Relaxed structures: P-3m1 SrZn2As2(0001) on Pca21 ZrO2(100)

5 cells of SrZn2As2(0001) on 3 of ZrO2(100), with [1-100] along [011]; the film is strained by +2.5% and −1.4% in the plane and −0.2% along its normal. The learned potential PET-MAD placed the film on the substrate, for up to three pairs of terminations. DFT then relaxed up to 6 Å on each side of the interface, with the rest of the substrate held and the rest of the film rigid, and the same atoms of each slab alone.

The interface (40 As, 84 O, 20 Sr, 40 Zn and 42 Zr atoms), relaxed in r2SCAN+rVV10:
226
Lattice="5.0641 5.0854 0 -10.1283 5.0854 0 0 0 60.48" pbc="T T F"
O -5.038 3.837 7.015
O 0.026 3.836 7.015
O -5.038 8.922 7.015
O -7.619 6.23 7.197
O -2.555 6.23 7.197
O 2.509 6.23 7.197
Zr -3.848 2.555 7.964
Zr 1.216 2.555 7.964
Zr -3.848 7.64 7.964
Zr -6.298 5.036 8.12
Zr -1.233 5.036 8.12
Zr 3.831 5.036 8.12
O -2.325 3.485 8.819
O 2.74 3.485 8.819
O -2.325 8.57 8.819
O 0.097 1.267 9.076
O -4.967 6.352 9.076
O 0.097 6.352 9.076
O -4.953 3.8 9.613
O 0.111 3.8 9.613
O -4.953 8.885 9.613
O -7.363 5.948 9.942
O -2.299 5.948 9.942
O 2.765 5.948 9.942
Zr -1.213 2.543 10.561
Zr -6.277 7.628 10.561
Zr -1.213 7.629 10.561
Zr -8.939 5.065 10.849
Zr -3.875 5.065 10.849
Zr 1.19 5.065 10.849
O -2.859 3.311 11.444
O 2.206 3.311 11.444
O -2.859 8.397 11.444
O -0.178 1.264 11.862
O -5.242 6.349 11.862
O -0.178 6.349 11.862
O -5.248 3.803 12.184
O -0.184 3.803 12.184
O -5.248 8.888 12.184
O -7.954 5.795 12.655
O -2.889 5.795 12.655
O 2.175 5.795 12.655
Zr -3.885 2.551 13.191
Zr 1.179 2.551 13.191
Zr -3.885 7.636 13.191
Zr -6.244 5.094 13.515
Zr -1.179 5.094 13.515
Zr 3.885 5.094 13.515
O -2.175 3.252 14.051
O 2.889 3.252 14.051
O -2.175 8.337 14.051
O 0.195 1.272 14.579
O -4.869 6.357 14.579
O 0.195 6.357 14.579
O -4.869 3.814 14.763
O 0.195 3.814 14.763
O -4.869 8.9 14.763
O -7.239 5.795 15.291
O -2.175 5.795 15.291
O 2.889 5.795 15.291
Zr -1.179 2.551 15.827
Zr -6.244 7.636 15.827
Zr -1.179 7.636 15.827
Zr -8.949 5.094 16.151
Zr -3.885 5.094 16.151
Zr 1.179 5.094 16.151
O -2.889 3.252 16.687
O 2.175 3.252 16.687
O -2.889 8.337 16.687
O -0.195 1.272 17.215
O -5.259 6.357 17.215
O -0.195 6.357 17.215
O -5.259 3.814 17.399
O -0.195 3.814 17.399
O -5.259 8.9 17.399
O -7.954 5.795 17.927
O -2.889 5.795 17.927
O 2.175 5.795 17.927
Zr -3.885 2.551 18.463
Zr 1.179 2.551 18.463
Zr -3.885 7.636 18.463
Zr -6.244 5.094 18.787
Zr -1.179 5.094 18.787
Zr 3.885 5.094 18.787
O -2.175 3.252 19.323
O 2.889 3.252 19.323
O -2.175 8.337 19.323
O 0.192 1.26 19.817
O -4.881 6.349 19.794
O 0.186 6.359 19.799
O -4.864 3.828 20.088
O 0.179 3.824 20.122
O -4.922 8.888 20.158
O -7.282 5.809 20.509
O 2.861 5.874 20.547
O -2.173 5.86 20.564
Zr -1.192 2.54 21.12
Zr -6.311 7.557 21.136
Zr -1.172 7.648 21.12
Zr -3.836 5.125 21.403
Zr 1.205 5.123 21.425
Zr -8.966 5.075 21.453
O -2.787 3.388 22.002
O 2.285 3.446 22.006
O -2.797 8.459 22.034
O -0.133 1.316 22.414
O -0.096 6.392 22.375
O -5.072 6.45 22.359
O -5.159 3.884 22.772
O -0.087 3.894 22.946
O -7.708 6.138 22.971
O -5.148 8.986 23.059
O -2.752 5.96 23.319
O 2.292 6.001 23.252
Zr 1.274 2.535 23.77
Zr -3.84 2.558 23.767
Zr -6.281 5.143 23.913
Zr -3.797 7.628 23.918
Zr -1.157 5.141 24.166
Zr 3.865 5.194 24.196
O -2.365 3.512 24.723
O -7.513 3.822 24.66
O 2.549 3.688 24.779
O 0.414 1.133 24.929
O -5.186 6.444 24.925
O -0.273 6.845 24.871
Zn -2.291 3.11 26.736
Zn -9.249 5.236 26.742
Zn -1.14 7.26 26.698
Zn 1.915 3.959 26.753
Zn -5.254 6.205 26.912
As -0.48 4.738 27.085
As 3.468 5.808 27.169
As -3.529 7.905 27.282
As -4.576 3.847 27.383
As -7.58 6.802 27.538
Sr 0.145 2.433 29.297
Sr -2.85 5.517 29.28
Sr 1.164 6.505 29.267
Sr -5.885 8.567 29.324
Sr -6.91 4.464 29.367
As -2.186 3.14 31.251
As 1.865 4.16 31.258
As -9.273 5.181 31.286
As -5.207 6.195 31.282
As -1.16 7.197 31.274
Zn -1.492 0.783 31.981
Zn -4.531 3.834 31.981
Zn -0.479 4.851 31.981
Zn -7.569 6.885 31.981
Zn -3.518 7.902 31.981
Zn -2.183 3.131 33.849
Zn 1.869 4.149 33.849
Zn -9.273 5.166 33.849
Zn -5.221 6.183 33.849
Zn -1.17 7.2 33.849
As -1.499 0.77 34.567
As -4.537 3.821 34.567
As -0.486 4.838 34.567
As -7.576 6.872 34.567
As -3.525 7.889 34.567
Sr 0.19 2.466 36.534
Sr -6.9 4.5 36.534
Sr -2.849 5.517 36.534
Sr 1.202 6.534 36.534
Sr -5.887 8.569 36.534
As -2.175 3.147 38.502
As 1.877 4.164 38.502
As -9.265 5.181 38.502
As -5.213 6.198 38.502
As -1.162 7.215 38.502
Zn -1.492 0.783 39.216
Zn -4.531 3.834 39.216
Zn -0.479 4.851 39.216
Zn -7.569 6.885 39.216
Zn -3.518 7.902 39.216
Zn -2.183 3.131 41.083
Zn 1.869 4.149 41.083
Zn -9.273 5.166 41.083
Zn -5.221 6.183 41.083
Zn -1.17 7.2 41.083
As -1.499 0.77 41.802
As -4.537 3.821 41.802
As -0.486 4.838 41.802
As -7.576 6.872 41.802
As -3.525 7.889 41.802
Sr 0.19 2.466 43.768
Sr -6.9 4.5 43.768
Sr -2.849 5.517 43.768
Sr 1.202 6.534 43.768
Sr -5.887 8.569 43.768
As -2.175 3.147 45.737
As 1.877 4.164 45.737
As -9.265 5.181 45.737
As -5.213 6.198 45.737
As -1.162 7.215 45.737
Zn -1.492 0.783 46.45
Zn -4.531 3.834 46.45
Zn -0.479 4.851 46.45
Zn -7.569 6.885 46.45
Zn -3.518 7.902 46.45
Zn -2.183 3.131 48.318
Zn 1.869 4.149 48.318
Zn -9.273 5.166 48.318
Zn -5.221 6.183 48.318
Zn -1.17 7.2 48.318
As -1.499 0.77 49.036
As -4.537 3.821 49.036
As -0.486 4.838 49.036
As -7.576 6.872 49.036
As -3.525 7.889 49.036
Sr 0.202 2.482 51.002
Sr -6.888 4.516 51.002
Sr -2.836 5.533 51.002
Sr 1.215 6.55 51.002
Sr -5.875 8.584 51.002
As -2.164 3.158 53.102
As 1.887 4.175 53.102
As -9.254 5.192 53.102
As -5.202 6.209 53.102
As -1.151 7.226 53.102
Zn -1.477 0.797 53.444
Zn -4.516 3.848 53.444
Zn -0.464 4.865 53.444
Zn -7.554 6.899 53.444
Zn -3.503 7.916 53.444

The strained slab of P-3m1 SrZn2As2(0001) alone (40 As, 20 Sr and 40 Zn atoms), relaxed in r2SCAN+rVV10:
100
Lattice="5.0641 5.0854 0 -10.1283 5.0854 0 0 0 40.32" pbc="T T F"
Zn -2.193 3.145 6.867
Zn 1.861 4.162 6.865
Zn -9.282 5.179 6.866
Zn -5.229 6.198 6.866
Zn -1.179 7.214 6.866
As -1.505 0.786 7.214
As -4.545 3.839 7.215
As -0.492 4.855 7.214
As -7.582 6.889 7.214
As -3.531 7.906 7.216
Sr 0.182 2.483 9.314
Sr -6.908 4.517 9.315
Sr -2.856 5.534 9.316
Sr 1.195 6.551 9.314
Sr -5.895 8.586 9.319
As -2.163 3.175 11.283
As 1.887 4.193 11.282
As -9.254 5.211 11.283
As -5.202 6.227 11.282
As -1.151 7.244 11.282
Zn -1.474 0.818 11.992
Zn -4.512 3.869 11.992
Zn -0.461 4.886 11.992
Zn -7.551 6.92 11.992
Zn -3.499 7.938 11.992
Zn -2.164 3.167 13.859
Zn 1.887 4.184 13.859
Zn -9.254 5.201 13.859
Zn -5.203 6.218 13.859
Zn -1.151 7.235 13.859
As -1.48 0.805 14.578
As -4.519 3.856 14.578
As -0.468 4.873 14.578
As -7.557 6.907 14.578
As -3.506 7.925 14.578
Sr 0.208 2.501 16.544
Sr -6.882 4.535 16.544
Sr -2.83 5.553 16.544
Sr 1.221 6.569 16.544
Sr -5.869 8.604 16.544
As -2.156 3.182 18.512
As 1.895 4.199 18.512
As -9.246 5.216 18.512
As -5.195 6.233 18.512
As -1.143 7.25 18.512
Zn -1.474 0.818 19.226
Zn -4.512 3.869 19.226
Zn -0.461 4.886 19.226
Zn -7.551 6.92 19.226
Zn -3.499 7.938 19.226
Zn -2.164 3.167 21.094
Zn 1.887 4.184 21.094
Zn -9.254 5.201 21.094
Zn -5.203 6.218 21.094
Zn -1.151 7.235 21.094
As -1.48 0.805 21.812
As -4.519 3.856 21.812
As -0.468 4.873 21.812
As -7.557 6.907 21.812
As -3.506 7.925 21.812
Sr 0.208 2.501 23.779
Sr -6.882 4.535 23.779
Sr -2.83 5.553 23.779
Sr 1.221 6.569 23.779
Sr -5.869 8.604 23.779
As -2.156 3.182 25.747
As 1.895 4.199 25.747
As -9.246 5.216 25.747
As -5.195 6.233 25.747
As -1.143 7.25 25.747
Zn -1.474 0.818 26.461
Zn -4.512 3.869 26.461
Zn -0.461 4.886 26.461
Zn -7.551 6.92 26.461
Zn -3.499 7.938 26.461
Zn -2.164 3.167 28.328
Zn 1.887 4.184 28.328
Zn -9.254 5.201 28.328
Zn -5.203 6.218 28.328
Zn -1.151 7.235 28.328
As -1.48 0.805 29.047
As -4.519 3.856 29.047
As -0.468 4.873 29.047
As -7.557 6.907 29.047
As -3.506 7.925 29.047
Sr 0.221 2.517 31.012
Sr -6.869 4.551 31.012
Sr -2.818 5.568 31.012
Sr 1.233 6.585 31.012
Sr -5.856 8.619 31.012
As -2.145 3.193 33.112
As 1.906 4.21 33.112
As -9.235 5.227 33.112
As -5.184 6.244 33.112
As -1.133 7.261 33.112
Zn -1.459 0.832 33.455
Zn -4.497 3.883 33.455
Zn -0.446 4.9 33.455
Zn -7.536 6.934 33.455
Zn -3.484 7.951 33.455
